Relaxed surfaces of Zn3AgInS5 (P21)

Miller indices refer to the conventional cell with roughly a = 7.8 Å, b = 6.4 Å, c = 17.1 Å, beta = 96.6°. A slab's termination, or an adsorbate's site, needn't be the most stable one. Unless it was free, the lattice is the bulk crystal's, which may come from another functional.

A (10-2) slab (8 Ag, 8 In, 40 S and 24 Zn atoms), relaxed in r2SCAN:
80
Lattice="6.4438 0 0 0 21.8452 0 0 0 26.8045" pbc="T T F"
S 0.609 5.612 7.062
Ag 2.977 5.348 7.637
S 4.148 3.19 7.747
S 0.905 9.629 7.798
Zn 6.207 3.91 8.248
Zn 3.012 9.408 8.513
S 0.878 13.203 8.456
In 0.092 7.439 8.581
S 4.021 7.399 8.73
S 0.541 16.961 8.838
Zn 2.992 13.093 9.1
S 4.164 11.142 9.412
Zn 0.151 11.221 9.353
Ag 2.873 17.002 9.518
S 0.923 20.988 9.485
Zn 0.116 14.913 9.812
S 4.156 14.88 9.886
S 0.795 2.849 10.014
In 3.267 3.045 10.003
In 0.101 18.801 10.347
Zn 3.02 20.923 10.268
S 4.037 18.923 10.612
Zn 0.049 0.785 10.857
S 4.167 0.901 10.908
Zn 3.284 6.975 10.929
S 0.938 7.072 10.897
Ag 0.005 4.77 11.462
S 3.926 4.84 11.637
Zn 3.298 10.726 11.613
S 0.925 10.769 11.561
S 0.792 14.514 12.061
In 3.264 14.584 12.194
Zn 0.08 8.71 12.306
S 4.147 8.66 12.336
S 0.947 18.618 12.688
Zn 3.278 18.499 12.802
Zn 0.066 12.479 12.924
S 4.161 12.412 12.956
S 0.715 0.526 13.12
Ag 3.24 0.538 13.265
Ag 0.018 16.422 13.54
S 3.937 16.434 13.685
S 0.94 4.547 13.848
Zn 3.288 4.481 13.881
Zn 0.056 20.306 14.003
S 4.169 20.187 14.117
Zn 3.302 8.249 14.498
S 0.925 8.3 14.468
In 0.043 2.375 14.61
S 4.014 2.445 14.744
Zn 0.076 6.234 15.191
S 4.147 6.191 15.244
S 0.704 12.12 15.167
Ag 3.227 12.189 15.343
S 4.16 9.887 15.907
Zn 0.062 9.984 15.875
S 0.945 16.059 15.896
Zn 3.271 16.174 15.948
S 0.815 19.882 16.193
Zn 6.242 17.881 16.537
In 3.323 20.003 16.457
In 0.045 13.914 16.801
S 4.017 14.111 16.791
S 0.934 2.08 16.919
Zn 3.338 2.046 16.993
S 4.145 17.817 17.319
Ag 6.094 21.803 17.287
S 0.942 5.817 17.393
Zn 3.373 5.738 17.452
Zn 6.213 3.867 17.704
S 3.762 -0.001 17.966
S 0.799 9.56 18.074
In 3.314 9.52 18.223
S 4.1 3.756 18.348
Zn 6.234 7.551 18.292
Zn 2.985 13.049 18.556
S 4.127 7.331 19.007
S 0.926 13.769 19.058
Ag 6.199 11.612 19.168
S 3.83 11.347 19.743

A (10-3) slab (12 Ag, 12 In, 60 S and 36 Zn atoms), relaxed in r2SCAN:
120
Lattice="6.4438 0 0 0 27.417 0 0 0 29.0084" pbc="T T F"
S 0.612 10.794 7.138
S 4.13 8.343 7.363
Ag 2.988 10.501 7.701
S 0.606 21.423 7.67
S 4.148 18.913 7.782
Zn 6.199 8.907 8.003
Ag 2.975 21.036 8.166
S 0.898 3.934 8.353
Zn 6.205 19.495 8.445
S 0.933 14.609 8.576
S 4.113 1.717 8.809
Zn 3.04 3.693 8.969
In 0.099 12.313 8.96
Zn 6.269 2.181 9.246
S 4.032 12.295 9.161
Zn 3.032 14.322 9.312
S 0.912 25.177 9.306
In 3.251 7.684 9.525
S 0.774 7.56 9.568
In 0.087 22.86 9.558
S 4.018 22.787 9.694
Zn 0.048 5.37 9.942
S 0.793 18.063 9.927
In 3.263 18.258 9.944
S 4.153 5.411 9.961
Zn 3.028 24.801 9.953
Zn 0.056 15.86 10.313
S 4.172 15.968 10.336
Zn 3.308 1.009 10.847
S 0.923 1.021 10.909
Zn 3.283 11.334 11.186
S 0.945 11.506 11.158
Zn 0.093 26.26 11.205
S 4.151 26.263 11.259
Ag 0.001 9.154 11.411
S 3.911 9.109 11.49
Ag 6.44 19.63 11.745
Zn 3.28 21.885 11.746
S 0.933 21.995 11.737
S 3.919 19.643 11.94
S 0.679 4.613 12.137
Ag 3.197 4.712 12.21
S 0.682 15.048 12.446
Ag 3.2 15.047 12.504
Zn 0.051 2.392 12.608
S 4.151 2.365 12.562
S 4.155 12.728 12.846
Zn 0.047 12.799 12.856
S 0.914 25.421 13.253
Zn 3.288 25.388 13.284
Zn 0.065 23.243 13.5
S 4.134 23.197 13.508
Zn 3.256 8.359 13.629
S 0.919 8.415 13.689
In 0.039 6.134 13.982
S 0.923 18.846 14.011
Zn 3.264 18.781 14.032
S 4.008 6.189 14.108
In 0.039 16.558 14.3
S 4.004 16.592 14.368
S 0.782 1.53 14.64
In 3.261 1.565 14.709
S 0.786 11.934 14.901
In 3.261 11.989 15.027
S 4.144 26.694 14.998
Zn 0.042 26.759 14.976
S 4.141 9.708 15.319
Zn 0.034 9.763 15.38
S 0.912 22.343 15.501
Zn 3.287 22.296 15.509
Zn 0.066 20.151 15.725
S 4.136 20.118 15.755
Zn 3.269 5.323 16.152
S 0.933 5.394 16.163
Zn 3.273 15.731 16.4
S 0.929 15.758 16.447
Ag 6.422 3.075 16.504
S 3.904 3.074 16.563
Ag 6.419 13.41 16.798
S 3.901 13.51 16.872
S 0.697 25.896 17.068
S 4.155 23.544 17.272
Zn 0.058 23.655 17.262
Ag 3.219 25.91 17.264
S 0.689 9.014 17.518
Ag 3.223 8.969 17.597
S 0.929 19.277 17.75
Zn 0.061 6.788 17.822
Zn 3.315 19.28 17.803
S 4.167 6.617 17.85
S 4.145 17.102 18.1
Zn 0.086 17.114 18.162
S 0.95 2.154 18.673
Zn 3.278 2.263 18.696
S 0.931 12.712 19.047
S 4.015 0.059 19.081
Zn 3.27 12.753 19.067
Zn 6.25 20.739 19.055
In 0.041 27.282 19.064
S 0.796 22.753 19.314
S 3.996 10.563 19.441
In 0.029 10.438 19.484
In 3.309 22.68 19.45
Zn 6.254 3.801 19.696
S 4.134 20.363 19.702
S 0.81 5.827 19.847
Zn 3.047 15.942 19.762
In 3.321 5.81 20.048
Zn 6.262 14.43 20.04
S 0.892 16.405 20.199
S 4.155 3.513 20.432
Zn 2.983 26.045 20.563
S 4.119 14.188 20.655
Ag 6.197 24.504 20.843
Zn 2.977 9.215 21.006
S 0.926 26.627 21.226
Ag 6.21 7.622 21.308
S 3.828 24.116 21.339
S 0.909 9.779 21.645
S 3.834 7.329 21.87

A (102) slab (8 Ag, 8 In, 40 S and 24 Zn atoms), relaxed in r2SCAN with the first 28 atoms held:
80
Lattice="6.4438 0 0 0 24.4904 0 0 0 25.3209" pbc="T T F"
Zn 3.23 1.244 10.9
S 0.891 1.273 10.896
Zn 0.007 9.223 11.085
S 4.112 9.195 11.139
Ag 3.161 11.521 11.527
S 0.651 11.42 11.645
S 4.123 19.596 11.606
Zn 0.009 19.657 11.579
S 4.09 5.544 12.074
Zn 0.022 5.6 12.05
S 0.654 21.861 12.097
Ag 3.168 21.909 12.051
S 3.875 15.902 12.637
S 0.868 7.728 12.66
Zn 3.244 7.672 12.684
Ag 6.39 15.853 12.683
S 3.873 1.852 13.089
S 0.901 18.166 13.128
Ag 6.383 1.752 13.207
Zn 3.231 18.105 13.155
Zn 3.229 4.05 13.649
S 0.89 4.077 13.595
Zn 0.008 12.029 13.834
S 4.112 11.999 13.838
S 4.124 22.422 14.349
Zn 0.01 22.45 14.282
S 0.746 14.171 14.407
In 3.223 14.236 14.352
S 3.781 10.169 7.133
S 0.887 12.642 7.563
S 3.795 20.607 7.629
Ag 6.149 10.497 7.653
Zn 2.951 11.996 8.131
S 0.878 23.067 8.074
Ag 6.169 20.898 8.192
S 4.065 6.294 8.255
Zn 2.943 22.418 8.637
S 4.115 16.705 8.789
Zn 6.18 6.557 8.919
In 3.278 8.552 8.877
S 0.755 8.571 8.961
In 3.285 18.963 9.345
S 4.026 2.765 9.355
Zn 6.231 16.921 9.491
S 0.77 18.959 9.472
In 0.015 12.997 9.803
S 3.986 13.18 9.807
Zn 6.148 2.921 9.941
Zn 3.313 4.859 9.941
S 0.883 4.9 9.968
In 0.01 23.501 10.301
S 3.969 23.602 10.324
S 0.925 15.229 10.422
Zn 3.254 15.318 10.432
Zn 0.048 8.332 14.796
S 4.104 8.391 14.758
S 0.769 0.071 14.912
In 3.254 0.212 14.896
S 3.974 18.731 15.282
Zn 2.956 20.756 15.294
S 0.869 10.467 15.353
Zn 3.257 10.507 15.442
In 0.053 18.67 15.427
S 3.983 4.692 15.777
Zn 2.999 6.725 15.822
In 0.06 4.705 15.866
S 0.831 20.982 15.925
S 0.87 6.962 16.487
Zn 6.175 1.255 16.589
S 4.105 14.758 16.619
Zn 0.072 14.876 16.589
Ag 2.85 16.914 16.602
S 4.112 0.596 17.14
Ag 2.937 2.744 17.058
Zn 6.208 11.561 17.097
S 0.493 17.057 17.193
Zn 2.99 12.958 17.542
S 0.57 3.075 17.593
S 4.074 10.979 17.55
S 0.839 13.26 18.099

A (100) slab (8 Ag, 8 In, 40 S and 24 Zn atoms), relaxed in r2SCAN with the first 32 atoms held:
80
Lattice="6.4438 0 0 0 17.158 0 0 0 29.4018" pbc="T T F"
S 4.112 11.337 11.889
Zn 0.007 11.392 11.865
S 0.868 9.238 12.136
Zn 3.244 9.18 12.119
In 0.001 4.852 12.626
S 3.968 4.937 12.624
S 0.654 2.476 12.897
Ag 3.168 2.543 12.892
In 0.013 15.119 13.419
S 3.983 15.261 13.401
S 0.651 12.738 13.691
Ag 3.161 12.89 13.663
Zn 0.021 8.402 14.176
S 4.089 8.399 14.196
Zn 3.23 6.23 14.426
S 0.891 6.256 14.441
Zn 0.01 1.547 14.961
S 4.124 1.483 14.995
Zn 3.232 16.504 15.234
S 0.902 16.568 15.2
Zn 0.008 11.821 15.769
S 4.112 11.795 15.754
Zn 3.243 9.649 16.019
S 0.867 9.652 15.999
Ag 6.383 5.161 16.532
S 3.873 5.313 16.504
S 0.762 2.79 16.794
In 3.234 2.932 16.776
Ag 6.39 15.508 17.303
S 3.875 15.575 17.298
S 0.746 13.114 17.571
In 3.223 13.199 17.569
S 0.921 15.478 6.987
S 4.144 0.566 7.141
Zn 6.308 0.137 7.71
Zn 2.925 15.917 7.812
S 4.091 10.947 7.94
S 0.86 8.714 8.283
S 3.776 4.451 8.603
Zn 6.256 10.661 8.59
Zn 3.019 9.108 8.773
In 3.315 2.087 8.928
S 0.803 1.805 9.01
Ag 6.127 4.023 9.114
Ag 0.03 14.795 9.219
S 3.926 14.73 9.548
S 0.73 12.336 9.843
In 3.231 12.369 9.799
Zn 0.054 7.919 10.322
S 4.102 7.865 10.351
Zn 3.239 5.631 10.495
S 0.879 5.752 10.505
S 4.129 1.052 11.049
Zn 0.023 1.09 11.111
S 0.888 16.08 11.318
Zn 3.227 16.1 11.359
Zn 0.016 8.82 18.022
S 4.088 8.797 18.035
Zn 3.217 6.639 18.311
S 0.875 6.676 18.37
S 4.113 1.934 18.849
Zn 0.01 2.097 18.93
S 0.912 17.078 19.14
Zn 3.249 16.931 19.156
Zn 0.018 12.278 19.652
S 4.102 12.271 19.677
S 0.884 10.109 19.815
Zn 3.283 10.101 19.852
Ag 2.864 3.535 20.276
S 3.968 5.787 20.373
In 0.041 5.606 20.466
In 6.177 15.617 20.688
S 0.513 3.268 20.844
Ag 2.961 14.108 21.016
S 3.974 16.329 21.261
Zn 6.222 8.906 21.42
S 0.611 13.544 21.488
Zn 2.998 7.424 21.63
S 4.077 9.361 21.91
S 0.856 7.109 22.302
